Relaxed surfaces of BaHg3ZnTe5 (P212121)

Miller indices refer to the conventional cell with roughly a = 10.8 Å, b = 11.2 Å, c = 11.0 Å. A slab's termination, or an adsorbate's site, needn't be the most stable one. Unless it was free, the lattice is the bulk crystal's, which may come from another functional.

A (201) slab (12 Ba, 36 Hg, 60 Te and 12 Zn atoms), relaxed in r2SCAN+rVV10 with the first 54 atoms held:
120
Lattice="11.1873 0 0 0 24.6006 0 0 0 30.502" pbc="T T F"
Ba 9.836 6.811 12.149
Te 4.117 15.104 12.091
Ba 1.352 13.002 12.232
Zn 6.889 2.906 12.333
Te 4.844 4.475 12.747
Hg 0.411 22.556 12.741
Te 5.123 19.444 12.766
Te 10.438 0.481 12.889
Hg 6.004 7 12.895
Te 10.717 10.113 12.87
Zn 1.296 2.05 13.303
Ba 6.945 16.555 13.404
Te 9.711 14.452 13.545
Ba 4.242 22.745 13.487
Te 6.343 11.1 13.714
Te 3.63 8.307 13.849
Hg 7.544 20.498 13.935
Te 0.471 4.539 14.044
Hg 10.777 17.029 14.01
Te 3.195 1.122 14.909
Te 7.558 2.66 14.874
Hg 3.643 14.826 14.909
Te 7.992 7.339 15.044
Hg 3.593 19.264 15.128
Te 1.477 21.348 15.065
Zn 4.298 10.468 15.209
Hg 7.594 13.127 15.155
Hg 2 6.518 15.347
Zn 9.891 9.177 15.293
Hg 9.187 0.381 15.374
Te 7.07 22.897 15.437
Te 2.399 12.306 15.458
Hg 9.237 4.819 15.593
Te 1.964 16.985 15.628
Te 8.789 18.522 15.593
Hg 5.183 2.616 16.491
Te 6.064 15.106 16.458
Hg 1.95 23.748 16.567
Te 9.223 11.338 16.653
Te 0.75 8.545 16.788
Te 4.117 5.193 16.957
Ba 9.836 21.5 17.015
Ba 1.352 3.09 17.098
Zn 6.889 17.595 17.199
Te 5.123 9.532 17.632
Hg 0.411 12.644 17.607
Te 4.844 19.164 17.613
Te 10.717 0.201 17.736
Te 10.438 15.17 17.755
Hg 6.004 21.69 17.761
Zn 1.296 16.739 18.168
Ba 6.945 6.643 18.27
Te 9.711 4.54 18.411
Ba 4.242 12.834 18.353
Te 5.001 4.849 7.957
Te 10.765 9.963 8.11
Te 9.368 24.347 8.103
Ba 4.205 8.161 8.594
Ba 6.827 1.995 8.697
Te 5.888 21.166 8.692
Te 3.363 18.292 8.822
Zn 1.053 11.815 8.927
Te 0.386 14.36 9.124
Hg 6.038 18.251 9.346
Hg 7.065 5.635 9.623
Te 7.399 12.529 9.638
Hg 10.906 1.108 9.79
Hg 7.753 22.813 9.801
Te 1.374 6.902 9.861
Te 3.285 11.077 10.125
Te 8.347 17.1 10.074
Hg 1.987 16.347 10.329
Zn 3.978 20.424 10.328
Hg 9.283 10.576 10.382
Hg 3.389 5.147 10.516
Te 2.224 22.391 10.524
Te 7.046 8.261 10.56
Hg 3.586 0.204 10.719
Te 1.934 2.422 10.693
Te 8.831 3.769 10.724
Hg 9.207 14.267 10.763
Zn 9.801 18.915 11.069
Te 6.227 0.353 11.575
Hg 5.419 12.652 11.605
Hg 1.935 9.015 11.687
Te 9.2 21.31 11.78
Te 0.923 18.398 11.998
Te 6.517 1.247 18.504
Te 3.606 22.936 18.722
Hg 7.529 10.63 18.815
Hg 11.012 6.993 18.897
Te 0.634 19.292 18.927
Zn 4.207 0.73 19.433
Hg 3.613 5.378 19.739
Te 3.237 15.876 19.778
Te 7.528 17.223 19.809
Hg 9.179 19.441 19.783
Te 1.452 11.383 19.942
Hg 8.983 14.498 19.986
Te 7.817 21.854 19.978
Hg 3.689 9.069 20.12
Hg 7.581 3.297 20.173
Zn 9.571 23.822 20.174
Te 2.753 2.545 20.428
Te 8.878 8.568 20.377
Te 6.968 12.743 20.641
Hg 5.312 18.536 20.712
Hg 2.159 21.432 20.701
Te 1.806 7.116 20.864
Hg 1.472 14.01 20.879
Hg 0.444 1.394 21.156
Te 5.98 5.285 21.378
Zn 6.646 7.83 21.575
Te 8.957 1.353 21.68
Ba 1.234 17.649 21.805
Te 0.294 23.08 21.81
Ba 9.799 11.484 21.908
Te 5.171 9.682 22.392
Te 3.774 19.899 22.399
Te 10.595 14.795 22.545

A (121) slab (12 Ba, 36 Hg, 60 Te and 12 Zn atoms), relaxed in r2SCAN+rVV10 with the first 45 atoms held:
120
Lattice="15.4741 0 0 -0.2832 19.0925 0 0 0 29.3132" pbc="T T F"
Hg 14.79 4.117 12.348
Ba 9.601 2.394 12.433
Hg 0.996 8.092 12.449
Te 7.907 18.314 12.452
Te 15.242 10.655 12.606
Te 6.24 3.197 12.939
Te 12.401 16.997 12.867
Ba 3.699 5.492 13.528
Zn 12.764 10.551 13.506
Ba 7.553 15.041 13.526
Te 0.893 15.167 13.59
Hg 3.643 15.989 13.58
Te 3.605 18.817 13.607
Te 10.359 5.513 13.668
Te 3.752 11.237 13.683
Zn 6.366 0.611 13.791
Te 6.255 7.754 14.168
Hg 1.308 12.447 14.241
Te 12.634 13.06 14.216
Hg 10.126 17.979 14.23
Hg 7.609 5.246 14.445
Te 15.378 0.565 14.498
Ba 9.529 8.703 14.773
Te 7.968 11.807 14.777
Hg 14.408 16.987 14.885
Te 14.324 4.253 15.18
Te 1.747 7.756 15.304
Te 11.162 1.425 15.382
Zn 5.372 12.354 15.4
Te 12.89 8.932 15.695
Hg 10.256 13.201 15.657
Hg 2.348 0.715 15.821
Hg 12.317 6.173 15.802
Te 4.997 14.94 15.874
Zn 13.758 1.845 16.097
Te 9.505 16.018 16.232
Te 3.345 3.447 16.299
Te 6.497 0.499 16.396
Hg 4.34 8.082 16.383
Hg 1.126 5.24 16.538
Hg 6.912 16.941 16.88
Hg 8.874 1.823 16.982
Te 0.311 12.045 16.985
Ba 1.723 15.218 16.966
Te 7.647 4.386 17.139
Te 0.441 5.497 8.045
Te 7.18 17.533 7.988
Ba 1.723 8.661 8.09
Te 14.005 9.454 8.299
Te 4.636 3.21 8.503
Te 11.614 6.307 8.691
Te 2.409 11.96 8.833
Te 11.396 17.507 8.826
Hg 9.688 0.219 8.957
Te 8.943 2.789 8.953
Ba 0.439 2.181 9.074
Ba 11.462 11.585 9.084
Te 3.853 0.632 9.203
Zn 14.067 6.95 9.373
Te 13.798 13.964 9.404
Hg 11.554 3.742 9.539
Hg 8.79 15.941 9.452
Zn 5.39 17.793 9.793
Hg 2.577 4.938 9.869
Hg 15.213 11.514 9.881
Te -0.069 17.981 9.919
Te 7.483 6.687 9.983
Hg 6.634 4.082 10.304
Te 6.495 10.451 10.277
Ba 1.535 14.943 10.285
Zn 12.896 18.442 10.737
Te 3.353 7.57 10.849
Hg 4.061 11.681 11.01
Te 9.574 13.834 10.954
Hg 10.132 6.77 11.08
Te 4.885 15.55 11.051
Te 13.021 2.073 11.167
Zn 5.993 8.168 11.525
Hg 1.711 19.055 11.676
Te 10.878 9.685 11.795
Hg 12.381 14.341 11.767
Te 1.875 3.08 11.974
Te 14.079 6.77 11.967
Hg 8.437 11.241 12.036
Te 4.48 10.829 17.374
Te 13.798 16.009 17.466
Ba -0.047 8.848 18.05
Hg 11.331 9.674 18.036
Zn 5.161 4.155 18.146
Te 8.613 9 18.095
Te 11.454 12.54 18.13
Ba 11.342 18.398 18.113
Te 11.625 4.869 18.236
Te 2.54 18.358 18.204
Hg 9.34 6.386 18.286
Hg -0.237 18.301 18.323
Zn 13.965 13.407 18.384
Te 14.078 1.552 18.721
Te 5.223 6.775 18.694
Hg 6.703 11.225 18.838
Ba 1.901 2.453 19.209
Hg 2.234 11.989 19.245
Te 0.602 5.705 19.328
Zn 13.525 6.101 19.486
Hg 5.765 0.531 19.672
Te 9.474 1.537 19.771
Hg 10.006 14.21 19.844
Te 6.426 17.062 19.755
Hg 3.169 8.001 19.88
Zn 5.445 14.594 19.961
Te 2.961 14.475 20.13
Te 12.537 8.432 20.333
Te 5.064 2.971 20.461
Hg 8.985 18.013 20.547
Te 7.493 13.128 20.564
Hg 13.838 10.767 20.782
Te 14.471 13.318 20.927
Te 1.608 9.87 20.962
Te 11.071 16.352 21.066
Hg 13.084 4.318 21.576

A (121) slab (20 Ba, 60 Hg, 100 Te and 20 Zn atoms), relaxed in r2SCAN+rVV10 with the first 45 atoms held:
200
Lattice="15.4741 0 0 -0.2832 19.0925 0 0 0 38.3787" pbc="T T F"
Hg 6.912 16.941 16.88
Hg 8.874 1.823 16.982
Te 0.311 12.045 16.985
Ba 1.723 15.218 16.966
Te 7.647 4.386 17.139
Te 4.806 10.729 17.4
Te 13.836 16.021 17.472
Zn 5.168 4.282 18.039
Ba -0.043 8.773 18.059
Te 8.771 8.898 18.122
Hg 11.522 9.72 18.113
Te 11.483 12.548 18.14
Ba 11.294 18.316 18.061
Te 11.631 4.969 18.216
Te 2.48 18.337 18.2
Zn 13.962 13.435 18.323
Te 14.133 1.485 18.7
Te 5.038 6.792 18.748
Hg 9.187 6.178 18.774
Hg 2.53 11.71 18.763
Te 7.499 13.388 19.031
Hg 15.204 18.07 18.978
Ba 1.933 2.434 19.306
Te 0.373 5.539 19.31
Hg 6.813 10.718 19.418
Te 6.445 17.077 19.712
Te 9.626 1.487 19.836
Zn 13.251 6.086 19.933
Te 3.284 14.249 19.915
Te 5.294 2.664 20.228
Hg 2.661 6.933 20.19
Hg 4.439 18.997 20.335
Te 12.875 8.671 20.407
Hg 9.943 13.539 20.354
Zn 5.88 14.668 20.63
Te 1.909 9.749 20.765
Te 10.94 16.27 20.832
Hg 12.218 1.813 20.916
Te 14.092 13.323 20.929
Hg 8.721 18.064 21.071
Hg 14.79 10.672 21.413
Te 8.19 5.776 21.517
Ba 9.601 8.949 21.498
Hg 0.996 14.647 21.514
Te -0.232 17.21 21.672
Te 0.555 5.466 8.145
Te 7.331 17.326 8.064
Ba 1.825 8.638 8.18
Te 14.095 9.436 8.25
Te 11.693 6.337 8.616
Hg 9.547 0.245 8.684
Te 4.641 3.116 8.655
Te 11.54 17.746 8.691
Te 8.968 2.867 8.851
Te 2.514 11.961 8.856
Ba 0.922 2.126 9.054
Ba 11.508 11.513 9.079
Hg 11.609 3.748 9.422
Zn 14.133 6.945 9.37
Te 13.799 13.95 9.404
Hg 9.367 16.007 9.393
Te 4.269 0.489 9.466
Hg 15.279 11.533 9.777
Te 7.495 6.695 9.929
Te 0.055 18.013 10.003
Hg 2.615 4.99 10.077
Te 6.56 10.505 10.311
Ba 1.523 14.917 10.318
Zn 6.036 17.817 10.259
Hg 6.68 4.098 10.388
Zn 13.006 18.543 10.707
Te 9.608 13.762 10.92
Te 13.207 2.159 11.005
Hg 10.155 6.774 10.964
Te 3.447 7.586 10.961
Te 4.871 15.536 11.004
Hg 4.099 11.685 11.089
Zn 6.099 8.202 11.524
Hg 1.931 19.019 11.729
Te 10.903 9.674 11.828
Hg 12.355 14.166 11.792
Te 14.11 6.819 11.973
Te 1.954 3.091 12.127
Ba 9.763 2.308 12.229
Hg 8.435 11.162 12.188
Hg 14.885 4.208 12.327
Te 7.843 18.362 12.311
Hg 1.065 8.046 12.491
Te 15.309 10.649 12.511
Te 12.374 16.959 12.72
Te 6.398 3.146 13.022
Ba 7.447 15.026 13.349
Te 10.456 5.49 13.515
Zn 12.832 10.535 13.474
Hg 3.699 15.913 13.53
Te 0.905 15.182 13.63
Ba 3.892 5.462 13.66
Zn 6.462 0.577 13.845
Te 3.783 11.253 13.761
Te 3.649 18.781 13.815
Te 6.369 7.791 14.155
Hg 1.273 12.431 14.206
Hg 10.217 17.914 14.219
Te 12.78 13.029 14.281
Hg 7.769 5.26 14.422
Te 15.322 0.538 14.512
Ba 9.61 8.616 14.823
Hg 14.275 16.959 14.835
Te 8.033 11.811 14.879
Te 14.315 4.23 15.19
Te 11.123 1.404 15.329
Te 1.811 7.74 15.323
Zn 5.452 12.379 15.439
Hg 10.361 13.249 15.584
Te 12.927 8.923 15.693
Hg 12.344 6.154 15.786
Hg 2.237 0.744 15.882
Te 5.013 14.942 15.877
Zn 13.714 1.849 16.107
Te 9.467 16.006 16.148
Te 3.328 3.427 16.337
Te 6.481 0.493 16.448
Hg 4.423 8.088 16.36
Hg 1.11 5.234 16.525
Te 12.654 4.464 21.936
Te 6.225 9.757 21.993
Ba 7.857 2.521 22.585
Hg 3.898 3.451 22.631
Ba 3.675 12.053 22.601
Zn 12.773 17.084 22.56
Te 1.214 2.509 22.684
Te 3.881 6.273 22.676
Te 10.325 12.076 22.747
Te 3.694 17.768 22.694
Zn 6.35 7.182 22.796
Te 6.263 14.275 23.223
Te 12.921 0.508 23.265
Hg 10.437 5.554 23.336
Te 15.343 7.114 23.53
Hg 1.231 18.843 23.547
Hg 7.595 11.746 23.58
Hg 14.807 4.386 23.814
Ba 9.491 15.285 23.821
Te 7.914 18.369 23.847
Te 14.377 10.771 24.25
Te 1.79 14.328 24.385
Zn 5.28 18.863 24.427
Hg 10.523 0.679 24.638
Te 11.056 8.026 24.577
Hg 12.409 12.702 24.761
Te 12.826 15.494 24.778
Te 5.302 2.384 24.912
Hg 2.299 7.222 24.878
Zn 13.699 8.354 25.168
Te 9.843 3.482 25.309
Te 3.338 9.98 25.336
Te 6.531 6.999 25.433
Hg 4.443 14.846 25.396
Hg 1.152 11.827 25.641
Hg 7.237 4.347 25.892
Ba 2.079 2.631 26.12
Te 7.559 10.793 26.22
Te 0.462 18.61 26.242
Te 14.127 3.439 26.46
Te 4.402 17.46 26.51
Hg 8.823 8.14 26.567
Ba -0.085 15.38 27.065
Te 8.563 15.493 27.149
Hg 11.251 16.204 27.12
Te 11.461 19.067 27.149
Ba 11.673 5.779 27.24
Zn 5.087 10.719 27.218
Te 11.592 11.437 27.204
Te 2.814 5.815 27.277
Hg 9.205 12.837 27.253
Zn 14.25 0.844 27.387
Hg 0.023 5.736 27.368
Te 5.207 13.341 27.701
Te 14.078 8.086 27.789
Hg 6.699 17.741 27.87
Ba 1.879 9.016 28.251
Te 0.565 12.262 28.416
Zn 13.477 12.604 28.519
Hg 5.58 6.995 28.636
Te 6.729 4.508 28.776
Hg 10.346 1.609 28.909
Hg 3.214 14.595 28.923
Te 9.743 8.058 29.142
Zn 5.866 2.008 29.167
Te 3.367 2.098 29.338
Te 12.459 14.925 29.395
Hg 2.047 18.722 29.374
Te 5.05 9.459 29.503
Te 7.853 0.47 29.67
Hg 9.223 5.416 29.7
Hg 13.732 17.258 29.835
Te 14.8 0.686 29.971
Te 11.335 3.759 30.18
Te 1.466 16.196 30.157
Hg 12.982 10.658 30.473
